Relaxed point defects in Bi2Mo3O12 (P21/c)

Each is one defect in a periodic cell, named by the atoms that it adds and removes. Nearby atoms may have rearranged, and its site needn't be the most stable one. Unless it was free, the lattice is the bulk crystal's, which may come from another functional.

Cr in place of one Bi atom (Bi15CrMo24O96, charge -2, atomic moments summing to 4.4 μB), loosely relaxed in r2SCAN:
136
Lattice="4.9268 0 -10.8833 7.7082 -11.4661 -0.0292 -7.7082 -11.4661 0.0292" pbc="T T T"
O 2.519 -17.879 -10.597
O 2.571 -6.42 -10.624
O 9.487 -14.685 -10.201
O 2.791 -9.142 -10.177
O 10.489 -9.101 -10.155
O 1.693 -14.849 -10.11
Bi 3.832 -4.236 -10.074
Mo 4.149 -21.627 -9.992
O 5.492 -20.512 -10.046
Bi 3.829 -15.827 -9.965
Mo 7.716 -15.339 -10.03
O -2.102 -12.017 -10.008
O 5.437 -12.02 -9.991
Mo 4.18 -10.167 -9.975
O 5.485 -9.03 -10.004
O 2.233 -11.84 -9.88
O 9.933 -11.744 -9.93
Mo -0.035 -15.475 -9.725
O 5.945 -14.974 -9.413
O 5.907 -3.471 -9.299
O 5.271 -17.865 -9.197
O 5.337 -6.389 -9.182
O 8.048 -16.666 -8.974
O 7.896 -13.593 -8.765
Mo 9.679 -12.961 -8.762
Mo 1.977 -13.015 -8.673
O 3.624 -2.367 -8.69
O 3.607 -13.926 -8.636
O 0.192 -13.61 -8.64
O 0.308 -16.633 -8.503
Bi 1.708 -7.2 -8.296
Bi 1.685 -18.677 -8.233
O -3.492 -10.836 -8.239
O 4.186 -10.804 -8.238
Bi 5.711 -13.053 -8.105
Bi -1.999 -12.988 -8.055
O 3.145 -5.107 -8.076
O 3.138 -16.646 -7.975
O -0.64 -10.891 -7.828
O 7.035 -10.92 -7.832
Mo 5.438 -18.719 -7.653
O 7.196 -7.892 -7.701
O -0.495 -7.827 -7.718
Mo 5.441 -7.254 -7.666
O 3.752 -19.576 -7.601
O 3.77 -8.11 -7.625
O 2.057 -12.156 -7.159
O 9.727 -12.147 -7.216
O 1.478 -9.204 -7.073
O 9.17 -9.245 -7.059
Mo 7.404 -9.776 -6.607
Mo -0.274 -9.73 -6.617
O 5.272 -17.53 -6.458
O 5.255 -6.07 -6.462
Bi 3.534 -21.414 -6.308
Bi 3.535 -9.971 -6.302
O -2.01 -9.051 -6.252
O 1.727 -6.241 -6.32
Mo 3.211 -4.422 -6.35
O 1.889 -3.298 -6.28
O 1.651 -17.76 -6.244
Mo 3.231 -15.929 -6.234
O 1.887 -14.812 -6.183
O 5.682 -9.111 -6.222
O 4.614 -3.414 -6.228
O 4.613 -14.885 -6.147
O 4.903 -12.205 -5.687
O -2.721 -12.222 -5.608
O 7.744 -10.825 -5.226
O 0.051 -10.732 -5.219
O 2.974 -19.659 -4.67
O 0.227 -19.649 -4.716
O 6.975 -13.884 -4.65
O 0.304 -8.052 -4.73
O 3.009 -8.097 -4.677
Mo 1.598 -18.583 -4.579
O 3.159 -16.691 -4.581
Mo 1.672 -6.994 -4.601
O 3.137 -5.17 -4.637
O -0.698 -13.919 -4.499
Bi 1.479 -13.102 -4.477
Bi 1.35 -1.524 -4.55
O -0.304 -5.409 -4.42
O -0.335 -16.923 -4.318
Mo 5.194 -13.217 -4.255
Mo -2.439 -13.219 -4.179
O -4.215 -13.736 -3.803
O 3.504 -13.696 -3.791
O -4.812 -10.792 -3.679
O 2.908 -10.732 -3.657
O 5.453 -15.112 -3.216
O 1.275 -14.959 -3.178
Mo -0.531 -4.205 -3.228
O 1.176 -3.337 -3.238
Mo -0.46 -15.708 -3.135
O -2.251 -15.092 -3.107
O 5.602 -12.035 -3.065
O -2.118 -12.043 -2.976
O 1.675 -17.919 -2.873
O 1.763 -6.336 -2.863
Bi 6.913 -9.979 -2.811
Bi -0.767 -9.89 -2.803
Cr 3.013 -16.165 -2.691
Bi 3.235 -4.233 -2.651
O 0.747 -12.084 -2.609
O 8.444 -12.062 -2.611
O 4.621 -6.305 -2.392
O 4.425 -17.639 -2.324
O 1.309 -20.569 -2.151
O -2.969 -9.288 -2.235
O 4.76 -9.316 -2.18
O 1.289 -9.017 -2.199
Mo -4.722 -9.952 -2.15
Mo 2.957 -9.885 -2.135
O -1.018 -7.898 -1.695
O -0.353 -5.047 -1.665
O -0.96 -19.455 -1.563
O -0.369 -16.561 -1.587
Mo 4.955 -7.451 -1.166
Mo -2.791 -7.399 -1.171
Bi 1.043 -18.725 -0.855
O -0.57 -13.905 -0.913
Mo 0.683 -12.71 -0.876
O -4.886 -11.143 -0.947
O 2.714 -11.045 -0.922
O -0.61 -10.867 -0.861
Bi 1.029 -7.126 -0.911
Mo 0.771 -1.296 -0.867
O 7.032 -10.91 -0.85
O 3.204 -8.063 -0.793
O -0.564 -2.404 -0.833
O 2.608 -16.179 -0.72
O -5.559 -13.808 -0.692
O -4.477 -8.118 -0.728
O 2.117 -13.632 -0.596
O 2.389 -5.044 -0.271
